Relaxed crystal structures

Li2C2O4 (P21/c), relaxed in r2SCAN+rVV10:
{"group": "P2_1/n", "cell": {"a": 3.163, "b": 4.777, "c": 9.922, "beta": 103.81}, "sites": [["Li", "4e", 0.3842, 0.5508, 0.1386], ["C", "4e", 0.9498, 0.053, 0.0685], ["O", "4e", 0.0396, 0.8921, 0.1709], ["O", "4e", 0.7829, 0.2929, 0.0642]]}

NbO2Cl (Cmcm), relaxed in r2SCAN+rVV10:
{"group": "Cmcm", "cell": {"a": 3.798, "b": 18.176, "c": 3.659}, "sites": [["Nb", "4c", 0, 0.0794, 0.25], ["O", "4c", 0, 0.5916, 0.25], ["O", "4c", 0, 0.9656, 0.25], ["Cl", "4c", 0, 0.817, 0.25]]}

TaO2F (Pnma), relaxed in r2SCAN+rVV10:
{"group": "Pnma", "cell": {"a": 13.418, "b": 3.846, "c": 3.866}, "sites": [["Ta", "4c", 0.0994, 0.25, 0.0353], ["O", "4c", 0.0619, 0.75, 0.0036], ["O", "4c", 0.0961, 0.25, 0.5115], ["F", "4c", 0.2381, 0.25, 0.0016]]}

TaO2Cl (Pnma), relaxed in r2SCAN+rVV10:
{"group": "Pnma", "cell": {"a": 19.463, "b": 3.827, "c": 3.863}, "sites": [["Ta", "4c", 0.0692, 0.25, 0.0332], ["O", "4c", 0.0427, 0.75, 0.0036], ["O", "4c", 0.0662, 0.25, 0.5114], ["Cl", "4c", 0.1864, 0.25, 0.0039]]}
